Relaxed structures: amorphous Sb33Ge7S50Se10

A learned potential made each cell by melting and quenching, and DFT then relaxed it at 0 K.

A cell of the glass, with its volume free (Ge7S49Sb32Se10), relaxed in r2SCAN+rVV10:
98
Lattice="13.9876 0 0 0 13.9876 0 0 0 13.9876" pbc="T T T"
S 4.237 6.434 0.031
Sb 9.57 12.76 0.037
S 6.758 11.112 0.103
S 0.447 4.774 0.245
S 1.11 0.723 0.319
S 7.56 5.345 0.444
S 4.638 0.11 0.517
Ge 10.544 8.465 0.461
S 10.824 3.619 0.812
Se 11.597 10.553 0.816
S 3.438 3.153 1.212
S 12.017 6.988 1.284
Sb 12.35 0.939 1.509
Sb 1.494 12.531 1.494
S 1.126 8.506 1.561
S 8.722 8.527 1.747
Sb 6.368 12.971 1.896
Sb 3.32 5.444 2.093
Sb 6.366 3.09 2.31
Sb 1.457 2.245 2.361
S 13.221 12.758 2.423
Sb 9.807 5.15 2.522
S 4.606 11.462 2.744
Se 10.487 0.206 3.303
S 5.404 5.146 3.39
S 8.497 3.253 3.479
Sb 2.472 8.543 3.556
S 2.499 0.436 3.665
S 5.875 1.17 3.989
S 1.388 10.666 4.203
Se 11.573 4.591 4.437
S 7.491 12.118 4.712
S 0.835 7.124 4.758
Ge 5.445 11.323 4.791
S 13.387 1.835 4.901
Sb 12.419 13.521 4.985
Sb 8.036 0.774 5.232
S 8.276 6.419 5.222
S 5.674 9.129 5.229
S 11.15 8.133 5.297
Sb 8.727 8.91 5.251
S 2.337 3.624 5.381
Ge 10.408 6.08 5.819
Sb 1.61 1.323 5.86
S 10.57 11.327 5.851
Sb 4.799 3.46 6.068
Ge 2.186 11.026 6.261
S 4.07 12.286 6.316
Sb 12.671 10.077 6.525
S 7.918 2.93 6.79
Sb 1.916 6.801 6.913
S 11.456 0.201 7.335
S 2.773 9.139 7.337
S 0.53 12.027 7.327
Sb 11.043 3.06 7.457
S 7.703 13.524 7.597
Sb 5.885 9.344 7.726
S 5.358 6.914 7.765
S 10.626 5.53 7.941
Se 8.487 9.162 7.855
Se 4.628 1.643 7.987
S 13.719 7.168 7.973
Sb 10.017 12.351 8.072
S 13.459 3.066 8.364
Sb 4.444 4.11 8.846
Sb 7.079 5.48 8.75
S 11.881 10.003 8.826
Sb 7.588 1.726 8.893
Se 10.049 2.429 9.793
Sb 0.203 9.684 9.777
S 3.212 11.583 9.838
Sb 13.144 1.234 9.975
Sb 13.191 5.83 10.031
S 1.663 0.904 10.057
Se 3.317 7.859 10.532
S 1.521 5.232 10.612
S 6.319 9.897 10.91
S 6.683 6.125 11.169
Ge 4.047 9.97 11.161
S 5.934 13.499 11.213
Se 13.676 11.83 11.398
Se 13.124 8.052 11.522
Sb 2.096 12.975 11.544
S 9.241 12.024 11.674
S 13.05 2.721 11.985
Ge 7.047 11.721 12
Se 5.419 2.983 12.26
Sb 1.37 3.438 12.323
Sb 7.748 4.195 12.26
S 9.635 7.871 12.496
Ge 6.115 0.86 13.01
Sb 2.304 7.7 13.069
S 11.497 0.092 13.343
S 3.307 10.066 13.268
Sb 12.112 5.265 13.495
Sb 7.454 7.779 13.681
Sb 0.097 10.372 13.818
S 8.137 1.035 13.872

A cell of the glass, with its volume free (Ge7S51Sb34Se10), relaxed in r2SCAN+rVV10:
102
Lattice="14.2807 0 0 0 14.2807 0 0 0 14.2807" pbc="T T T"
Se 7.304 10.525 0.127
S 6.408 4.061 0.706
Sb 1.001 8.661 0.843
Sb 2.283 13.794 0.851
Sb 9.808 10.043 1.106
Se 4.835 12.94 1.078
S 7.779 0.742 1.329
Sb 8.989 2.913 1.479
S 1.956 10.732 1.832
S 10.165 6.54 2.048
S 13.721 6.043 2.225
S 12.53 9.451 2.206
S 3.144 4.886 2.313
Se 0.33 2.443 2.449
Sb 4.304 10.165 2.431
Se 10.921 1.39 2.612
S 9.861 12.042 2.559
Ge 12.079 7.384 2.906
Sb 5.589 4.118 3.049
S 13.371 12.965 3.011
S 6.487 6.444 3.108
S 3.793 0.973 3.454
Sb 5.584 13.578 3.509
Sb 12.921 4.109 3.567
S 8.296 3.39 3.772
S 3.463 8.417 4.137
Sb 11.665 11.343 4.076
Sb 1.482 12.536 4.098
Ge 2.217 6.199 4.195
Sb 9.321 6.484 4.403
S 8.659 8.919 4.388
S 4.358 11.606 4.471
Sb 9.223 1.018 4.569
Sb 13.087 0.557 4.73
S 11.702 7.086 5.071
S 0.767 10.435 5.093
Sb 5.4 7.282 5.189
S 0.226 4.185 5.492
S 4.019 5.275 5.498
S 11.133 13.504 5.602
Sb 3.545 1.856 5.76
S 5.995 2.239 6.064
S 0.727 13.951 6.061
S 9.983 2.532 6.385
Ge 8.645 9.028 6.619
S 6.675 9.969 7.097
Sb 12.74 4.387 7.228
Sb 13.934 11.14 7.16
S 13.674 8.661 7.344
Se 3.843 14.018 7.261
S 8.64 6.955 7.401
Se 7.853 13.486 7.415
S 2.717 7.68 7.558
S 10.343 10.052 7.616
Ge 5.981 0.676 7.654
S 13.258 2.088 8.012
Sb 10.943 1.131 8.181
S 2.621 3.865 8.322
Ge 6.973 11.571 8.624
Ge 3.386 5.938 8.711
S 5.61 5.896 8.733
S 1.56 11.064 8.693
S 13.86 5.679 9.021
Sb 11.144 8.046 8.962
Sb 1.024 8.688 9.181
S 6.143 1.835 9.538
S 5.002 11.975 9.477
S 10.172 2.921 9.732
Sb 8.366 8.036 9.873
Sb 1.165 4.231 10.289
S 8.313 5.505 10.448
Se 12.448 9.802 10.449
S 8.161 11.093 10.443
Sb 7.868 0.591 10.78
S 2.677 6.127 10.854
S 1.039 1.08 10.987
S 11.939 0.064 11.123
Sb 5.85 5.425 11.109
Sb 3.412 0.248 11.235
Sb 12.163 2.958 11.175
S 11.656 5.521 11.635
Ge 6.018 11.357 11.572
Se 5.675 8.005 11.728
Sb 0.122 13.209 11.675
Se 7.799 2.606 12.419
S 6.455 13.638 12.366
S 9.234 7.991 12.629
Sb 9.517 5.507 12.689
S 2.606 12.75 12.704
Sb 12.307 9.075 12.924
S 0.327 9.934 13.133
Sb 11.362 0.102 13.505
S 11.437 2.596 13.527
S 10.998 11.092 13.495
S 0.995 5.016 13.614
Sb 7.055 8 13.939
Sb 0.448 2.55 14.038
S 13.779 13.834 14.026
Sb 6.044 1.568 14.065
S 2.781 1.779 14.25
Sb 3.328 5.424 14.191
Se 3.339 8.044 14.153

A cell of the glass, with its volume free (Ge7S49Sb32Se10), relaxed in r2SCAN+rVV10:
98
Lattice="14.1919 0 0 0 14.1919 0 0 0 14.1919" pbc="T T T"
Se 3.14 4.982 0.021
S 6.58 3.672 0.073
Se 13.649 5.965 0.181
Sb 1.338 11.758 0.326
S 9.394 1.909 0.422
S 10.901 10.811 0.379
Sb 12.84 9.186 0.701
Se 6.138 7.279 0.803
Se 9.678 5.476 0.851
S 2.12 8.341 1.237
S 5.456 0.276 1.527
Sb 9.041 8.871 1.771
Se 1.657 13.977 1.817
Sb 7.333 5.166 1.911
Se 11.739 13.863 1.91
S 13.984 10.95 2.073
Sb 3.39 6.448 2.165
S 7.957 11.043 2.172
Ge 3.768 13.517 2.665
S 4.168 11.339 2.784
S 1.288 5.218 2.96
Sb 10.4 1.469 3.197
S 4.653 3.765 3.274
Sb 2.34 2.943 3.394
S 10.949 9.09 3.397
Se 12.525 2.873 3.556
S 7.753 7.646 3.631
Sb 6.191 1.056 3.713
Sb 6.38 10.934 4.087
Sb 10.304 11.341 4.258
S 3.933 0.511 4.597
Sb 2.082 9.838 4.701
Sb 13.727 12.972 4.729
S 7.192 13.182 4.703
Sb 5.85 5.141 5.148
Se 9.306 4.192 5.347
S 12.567 5.983 5.413
S 10.559 0.291 5.548
Ge 11.697 3.978 5.483
Sb 9.278 7.754 5.584
S 1.7 12.071 5.582
Sb 0.974 5.725 5.659
S 1.435 3.26 5.757
S 12.308 11.25 5.751
S 3.797 6.094 6.105
S 4.08 9.598 6.132
Se 8.819 10.285 6.169
S 0.551 8.74 6.371
Sb 8.219 2.092 6.555
S 14.111 0.164 6.762
S 5.959 3.327 6.782
Ge 12.062 0.914 7.079
Se 7.076 7.312 7.054
S 12.255 3.106 7.47
Sb 2.989 4.311 7.654
S 4.488 12.747 7.805
Sb 0.04 10.584 7.907
Ge 3.94 10.604 8.122
S 7.942 13.326 8.289
Sb 13.187 6.854 8.627
S 9.021 2.579 8.812
Sb 7.313 5.398 8.857
S 11.51 13.924 8.895
S 10.874 6.04 8.998
S 5.394 9.31 9.216
S 12.772 9.163 9.344
S 2.077 1.872 9.426
S 2.129 10.318 9.377
Ge 5.942 13.417 9.377
S 4.895 5.475 9.582
Sb 9.351 0.382 9.923
S 5.584 1.348 9.883
Sb 3.673 7.683 9.913
Sb 7.991 10.74 10.18
Sb 9.937 7.901 10.31
Sb 14.111 1.712 10.601
S 14.162 5.901 10.716
S 7.891 6.637 10.926
S 10.227 11.696 10.872
Sb 0.565 13.064 11.049
S 6.289 12.227 11.191
Sb 3.543 1.482 11.349
S 2.953 13.296 11.614
S 11.64 3.779 12.162
S 4.244 8.156 12.25
Ge 12.576 5.83 12.294
S 11.131 7.527 12.429
S 8.062 9.621 12.435
S 0.779 2.501 12.739
Sb 5.29 5.914 12.94
S 0.054 9.595 12.921
Ge 9.429 11.321 12.953
Sb 8.878 3.847 13.169
Sb 1.425 7.419 13.249
S 13.834 13.097 13.324
Sb 10.942 0.198 13.642
S 8.557 13.139 13.737
Sb 12.846 2.606 14.011

A cell of the glass, with its volume free (Ge7S51Sb34Se10), relaxed in r2SCAN+rVV10:
102
Lattice="14.2095 0 0 0 14.2095 0 0 0 14.2095" pbc="T T T"
S 7.669 7.979 0.12
S 7.43 0.306 0.217
S 8.98 4.076 0.394
Se 11.037 7.209 0.566
Ge 2.054 5.846 0.77
S 10.802 0.262 0.861
Se 0.302 0.685 0.942
S 3.241 7.625 1.031
S 12.667 11.325 1.084
S 2.845 11.986 1.112
S 12.395 3.228 1.314
S 6.452 11.149 1.396
Sb 8.825 13.031 1.504
S 6.204 5.523 1.718
Sb 6.285 1.932 2.009
Sb 8.867 6.81 2.016
Sb 13.166 5.508 2.128
Sb 10.163 2.764 2.28
Sb 12.67 13.59 2.287
S 1.348 4.769 2.578
S 4.536 0.378 2.849
S 0.132 8.138 2.916
Sb 4.449 4.357 2.954
Sb 8.804 9.5 3.347
Sb 5.125 10.695 3.427
S 0.344 11.576 3.634
S 7.721 1.074 3.841
S 6.53 8.752 3.927
Sb 12.804 9.795 3.894
S 10.109 4.64 3.999
S 12.102 1.548 4.353
Ge 5.884 14.175 4.568
S 4.438 6.119 4.721
Se 10.256 12.503 4.802
S 2.098 13.986 4.919
S 6.46 12.058 4.954
Sb 1.089 7.538 5.163
S 9.892 8.667 5.418
S 2.828 3.192 5.544
S 13.914 5.459 5.486
Sb 7.686 5.993 5.816
Ge 11.167 0.151 5.862
Sb 11.228 3.489 5.89
S 2.895 10.362 5.915
Sb 0.969 12.05 5.945
S 13.601 9.143 6.152
Se 6.679 3.657 6.39
S 5.301 0.679 6.6
Sb 2.862 1.1 6.834
Sb 4.373 4.772 6.769
S 9.866 1.651 6.922
Sb 10.441 10.52 7.028
S 14.062 2.276 7.098
Sb 11.526 6.762 7.34
S 9.505 5.253 7.448
S 6.348 7.375 7.417
S 12.634 13.495 7.367
Sb 0.506 4.595 7.666
S 8.102 10.759 7.79
Ge 2.61 9.671 7.992
Se 1.844 7.411 8.254
Sb 7.502 13.753 8.879
Sb 12.943 1.141 8.983
S 12.736 5.316 9.008
S 0.89 10.737 9.041
Se 10.894 8.592 9.06
Se 4.598 9.739 9.189
Sb 7.367 6.559 9.499
S 9.855 13.473 9.589
S 0.747 14.138 9.857
Sb 0.119 8.566 9.957
Sb 8.601 10.664 10.203
S 2.927 2.914 10.269
Sb 8.289 3.304 10.373
Se 5.241 5.31 10.352
S 6.944 1.26 10.61
S 6.726 12.201 10.662
S 7.247 8.614 10.993
Sb 3.298 10.808 11.173
Ge 1.579 1.431 11.256
S 10.386 2.42 11.464
S 9.771 5.951 11.529
Sb 1.704 4.634 11.609
S 1.904 8.703 11.804
Sb 9.591 0.068 11.942
Se 12.101 13.399 12.017
S 0.057 2.832 12.095
Sb 6.361 4.08 12.397
S 12.527 9.627 12.401
S 0.69 11.953 12.541
Sb 9.52 8.136 12.57
S 2.956 0.44 12.753
S 4.858 10.092 12.898
Sb 10.975 4.655 13.326
Ge 11.578 11.514 13.314
S 3.15 4.396 13.618
S 9.405 11.291 13.71
Sb 5.482 6.635 13.838
Sb 0.454 9.811 13.765
Se 14.112 6.277 13.947
Sb 4.981 12.29 14.022
Ge 1.623 13.334 14.03

A cell of the glass, with its volume free (Ge7S49Sb32Se10), relaxed in r2SCAN+rVV10:
98
Lattice="14.2252 0 0 0 14.2252 0 0 0 14.2252" pbc="T T T"
Ge 1.43 8.589 0.365
S 12.036 11.404 0.357
S 10.692 2.389 0.548
Ge 14.212 11.771 0.592
S 7.075 2.261 0.871
S 13.674 8.084 1.234
Sb 4.704 3.006 1.334
Sb 12.174 4.23 1.286
Se 7.505 6.049 1.517
Ge 9.81 6.449 1.665
Sb 1.991 0.292 1.758
S 2.941 8.529 2.018
Sb 8.542 13.564 1.984
Sb 11.296 0.492 2.077
S 10.361 8.54 2.147
Sb 3.73 10.891 2.226
S 0.409 2.078 2.461
S 0.617 11.565 2.688
S 4.802 0.837 2.833
S 6.035 10.271 2.905
S 10.901 5.245 3.215
S 9.397 11.581 3.157
Sb 12.708 10.563 3.643
Sb 9.033 2.911 3.796
S 2.473 4.568 3.921
S 11.21 1.802 4.167
S 6.089 3.857 4.212
Sb 0.549 7.341 4.301
S 8.011 0.862 4.722
Se 3.231 11.375 4.714
Sb 0.79 2.92 4.763
Se 12.467 12.815 4.927
Sb 5.642 1.528 5.015
Ge 5.44 10.616 5.018
S 2.366 1.066 5.316
S 14.05 9.451 5.339
Sb 9.878 12.34 5.441
S 13.351 5.813 5.693
S 10.349 9.932 5.798
S 2.379 7.684 5.94
Sb 3.442 5.508 5.972
Sb 6.832 5.334 6.062
Se 9.326 4.249 6.224
S 6.684 12.023 6.237
S 5.631 8.77 6.279
S 1.99 4.432 7.63
Se 14.032 1.4 7.724
S 2.808 12.935 7.74
Sb 2.458 1.171 7.757
Sb 0.213 6.213 7.828
Sb 7.092 10.063 7.786
S 6.105 3.835 7.866
Sb 13.8 12.6 7.891
S 8.37 0.95 7.967
Ge 8.286 3.171 8.177
S 11.208 7.458 8.226
Sb 10.806 9.9 8.257
S 11.427 13.04 8.309
S 13.345 10.036 8.356
S 7.85 7.106 8.812
S 12.972 4.707 9.183
S 4.263 7.04 9.549
Se 2.148 9.786 9.519
S 5.524 10.773 9.591
Ge 13.878 2.745 9.684
Ge 7.587 0.306 9.939
Se 8.419 12.315 9.948
Se 9.339 3.956 10.021
S 5.402 0.419 10.121
Sb 2.697 12.297 10.107
Sb 9.939 6.835 10.243
S 0.283 13.008 10.305
Sb 6.326 5.911 10.393
S 1.642 2.768 10.746
Sb 10.84 12.987 10.755
Sb 13.814 10.195 10.873
Sb 4.369 9.035 10.968
S 11.245 10.615 11.202
S 12.539 2.015 11.281
Sb 8.4 9.287 11.324
Sb 0.938 6.195 11.492
Se 13.08 7.715 11.532
S 8.264 1.264 11.854
S 6.671 7.661 12.172
Sb 5.944 0.745 12.633
Sb 0.275 2.43 12.785
Se 5.161 4.324 13.073
S 2.476 7.288 13.096
S 0.034 4.819 13.327
S 6.35 12.619 13.328
S 1.395 10.571 13.527
Sb 8.814 12.441 13.473
Sb 7.624 4.284 13.734
S 8.76 9.963 13.725
S 10.912 5.789 14.035
S 0.369 13.834 14.123
S 3.15 1.584 14.202
Sb 11.567 8.938 14.207

A cell of the glass, with its volume free (Ge7S51Sb34Se10), relaxed in r2SCAN+rVV10:
102
Lattice="14.2336 0 0 0 14.2336 0 0 0 14.2336" pbc="T T T"
S 2.404 5.086 0.168
Ge 14.156 14.177 0.337
S 4.899 2.426 0.369
Sb 8.498 4.22 0.422
S 8.161 0.9 0.683
Sb 0.762 3.358 0.823
Sb 14.141 7.577 0.902
S 1.892 9.033 0.915
Se 5.544 9.048 0.99
Se 9.13 6.704 1.065
Sb 4.575 4.712 1.351
Ge 8.367 11.218 1.521
Sb 10.34 0.795 1.855
S 10.478 3.497 1.929
Sb 0.863 11.09 1.937
S 3.229 12.183 1.923
S 10.316 12.266 1.856
S 12.646 9.214 1.957
Ge 4.869 10.821 2.418
S 6.658 12.21 2.603
Se 13.544 14.061 2.594
Sb 6.794 1.007 2.755
S 8.966 9.515 2.849
S 0.226 6.49 3.159
S 6.948 3.424 3.262
S 3.464 3.847 3.374
Sb 8.85 6.565 3.631
S 5.765 6.655 3.631
Sb 2.524 7.598 3.574
Sb 9.277 3.819 4.101
Se 9.031 0.523 4.169
Sb 9.829 11.53 4.222
S 2.48 0.818 4.384
Sb 13.071 8.445 4.354
S 4.413 9.946 4.448
Se 11.38 5.929 4.539
S 12.254 11.242 4.701
Se 1.237 9.502 4.782
Sb 1.157 13.088 4.942
Sb 12.763 2.264 5.141
Sb 4.84 4.958 5.122
Sb 6.476 8.758 5.185
S 0.51 3.644 5.317
S 2.679 6.216 5.703
S 5.77 0.299 6.013
Ge 3.541 0.468 6.316
S 7.362 11.05 6.345
S 13.674 0.179 6.412
S 9.816 8.544 6.559
S 8.257 5.339 6.752
Sb 11.924 12.533 6.909
S 2.718 12.728 6.893
Sb 10.6 6.184 7.055
S 13.719 6.7 7.21
S 5.521 7.641 7.176
S 11.96 3.225 7.264
Sb 8.133 2.936 7.489
Sb 3.072 8.101 7.579
S 3.085 2.146 7.714
Sb 14.204 4.298 7.655
Sb 6.195 12.712 7.667
S 13.67 11.206 7.878
S 8.337 13.916 8.1
Sb 8.431 9.174 8.53
S 6.117 3.793 8.637
S 3.094 6.054 9.019
Sb 12.816 7.997 9.341
S 10.16 10.8 9.26
Sb 4.904 1.759 9.396
S 9.657 2.854 9.396
S 4.37 9.766 9.519
Se 11.628 13.916 9.725
S 9.547 7.362 9.917
S 0.919 8.709 9.884
Sb 9.21 12.897 10.147
S 0.424 1.539 10.223
Sb 13.165 11.886 10.283
S 2.778 13.041 10.267
S 12.648 5.739 10.363
Sb 5.208 7.571 10.593
Sb 8.211 4.215 10.887
Sb 1.694 6.639 10.991
S 3.658 2.946 11.163
Ge 0.799 13.732 11.292
Sb 3.009 10.877 11.387
Sb 12.784 2.301 11.571
S 7.124 2.088 11.691
S 6.957 8.739 11.904
S 12.5 8.79 12.029
Sb 10 8.488 12.059
S 3.493 7.732 12.323
S 4.986 11.911 12.491
Ge 5.403 3.21 12.558
S 10.004 3.999 12.686
Sb 11.84 6.377 12.67
Se 6.154 5.424 12.822
S 13.955 4.032 12.927
Ge 6.204 10.278 13.295
S 12.347 0.653 13.399
S 8.206 11.276 13.585
Se 0.411 11.992 13.736
Se 1.892 1.19 14.182
